Relaxed structures from a DFT study of Ni on Al's site in In3AlAs4 (P-43m)

They can include metastable forms and reference structures, such as a clean host or a free molecule. Learned potentials proposed many of the starting structures, and made any amorphous part.

A periodic cell (Al5As24In18Ni, charge +1), relaxed in DD-RSH-CAM:
48
Lattice="-5.9727 -5.9727 5.9727 -5.9727 5.9727 5.9727 -5.9727 0 -11.9455" pbc="T T T"
As -7.391 1.432 -7.415
In -8.954 -2.98 -5.973
Al -5.976 0.006 -5.982
In -8.962 2.992 -6.018
As -10.524 -4.538 -4.565
As -10.503 1.437 -4.553
As -4.547 1.44 -4.555
As -7.396 -1.419 -4.549
As -13.448 4.458 -4.461
In -11.925 -2.99 -3.013
In -5.963 -2.973 -2.986
In -8.95 0.005 -2.986
In -2.981 0.019 -2.992
In -11.916 2.959 -2.963
As -16.507 -1.386 -1.403
As -10.522 -1.41 -1.437
As -4.536 -1.413 -1.422
As -13.386 1.416 -1.413
As -7.389 1.438 -1.429
As -10.507 4.561 -1.426
In -8.966 -2.979 -0.012
Al -11.94 0.001 0.007
Al -5.965 0.011 0.005
In -8.947 2.987 0.003
Ni -0.062 -0.051 0.057
As -13.38 -1.42 1.419
As -7.405 -1.415 1.414
As -10.52 1.444 1.425
As -4.531 1.433 1.422
As -7.39 4.56 1.439
In -11.948 -2.979 2.977
In -5.986 -2.977 2.974
In -14.927 0.015 2.969
In -8.958 0.006 2.976
In -3.003 0.003 3.002
In -5.929 2.999 2.986
As -7.38 -4.538 4.548
As -10.52 -1.411 4.537
As -13.372 1.447 4.538
As -7.392 1.442 4.53
As -4.571 -1.427 4.562
In -8.947 -2.994 5.937
Al -11.954 0 5.959
Al -5.987 0.014 5.984
In -8.971 2.957 5.961
As -7.41 -1.422 7.396
As -10.542 1.413 7.413
In -8.953 -0.017 8.951

A periodic cell (Al5As24In18Ni, net moment 3 μB), relaxed in DD-RSH-CAM:
48
Lattice="-5.9727 -5.9727 5.9727 -5.9727 5.9727 5.9727 -5.9727 0 -11.9455" pbc="T T T"
As -7.407 1.422 -7.427
In -8.943 -2.969 -5.985
Al -5.962 0.023 -5.992
In -8.984 2.976 -6.023
Ni -11.918 -5.907 -5.922
As -7.381 -1.402 -4.554
As -4.538 1.44 -4.554
As -10.44 -4.472 -4.471
As -10.518 1.433 -4.547
In -11.949 -2.967 -2.98
In -5.972 -2.976 -2.984
In -8.963 0.004 -2.996
In -2.994 0.001 -2.993
In -11.984 2.98 -3.005
As -10.526 -1.395 -1.413
As -4.543 -1.431 -1.421
As -13.393 1.42 -1.437
As -7.397 1.43 -1.435
As -10.53 4.539 -1.44
In -8.959 -2.975 -0.008
Al -11.968 0.02 0.013
Al -5.963 0.01 0.001
In -8.966 2.983 -0.005
As -13.392 -1.437 1.413
As -7.399 -1.414 1.417
As -10.526 1.437 1.435
As -4.536 1.43 1.424
As -7.402 4.538 1.43
In -11.949 -2.982 2.975
In -6.004 -2.998 2.99
In -14.912 -0.012 3.005
In -8.961 0.001 2.983
In -2.981 -0.046 2.968
In -5.951 2.977 2.988
As -7.409 -4.551 4.532
As -10.529 -1.418 4.54
As -4.556 -1.431 4.54
As -7.398 1.432 4.545
As -13.36 1.43 4.562
As -4.577 4.561 4.563
In -8.956 -3.004 5.933
Al -11.936 -0.003 5.994
Al -5.973 -0.004 5.973
In -8.954 2.971 5.996
As -7.411 -1.429 7.386
As -10.52 1.425 7.413
As -7.399 4.544 7.383
In -8.977 -0.049 8.97

A periodic cell (Al5As24In18Ni, atomic moments summing to 2.2 μB), relaxed in r2SCAN+rVV10:
48
Lattice="-5.9727 -5.9727 5.9727 -5.9727 5.9727 5.9727 -5.9727 0 -11.9455" pbc="T T T"
In -8.943 -0.017 -8.973
As -7.409 1.441 -7.41
In -8.977 -3.002 -5.964
Al -5.976 0.01 -5.974
In -8.987 3.007 -5.992
As -10.584 -4.605 -4.613
As -7.405 -1.431 -4.549
As -10.513 1.437 -4.54
As -4.534 1.43 -4.536
In -11.937 -3.003 -3.01
In -5.971 -2.979 -2.987
In -8.954 -0.002 -2.987
In -2.967 0.011 -2.966
In -11.959 3.008 -3.007
As -10.517 -1.433 -1.437
As -4.54 -1.425 -1.425
As -13.388 1.439 -1.44
As -7.397 1.433 -1.433
As -10.519 4.551 -1.435
In -8.959 -2.987 -0.007
Al -11.954 0.005 -0.01
Al -5.969 0.007 0.01
Ni -0.009 0.005 0.008
In -8.957 2.99 -0.005
As -13.383 -1.426 1.421
As -7.403 -1.435 1.431
As -1.369 -1.359 1.362
As -10.519 1.434 1.425
As -4.536 1.44 1.442
As -7.398 4.552 1.434
In -11.943 -2.979 2.981
In -5.984 -3 3.007
In -14.952 0.011 2.961
In -8.962 -0.001 2.98
In -5.962 3.012 3.008
As -10.508 -1.433 4.545
As -4.543 -1.431 4.543
As -13.382 1.429 4.531
As -7.405 1.436 4.538
As -7.334 -4.606 4.608
In -8.939 -3.006 5.963
Al -11.942 0.006 5.972
Al -5.975 0.005 5.975
In -8.94 3.003 5.987
As -7.405 -1.431 7.403
As -10.515 1.439 7.412
In -8.981 -0.018 8.974
As -10.589 -1.349 10.588
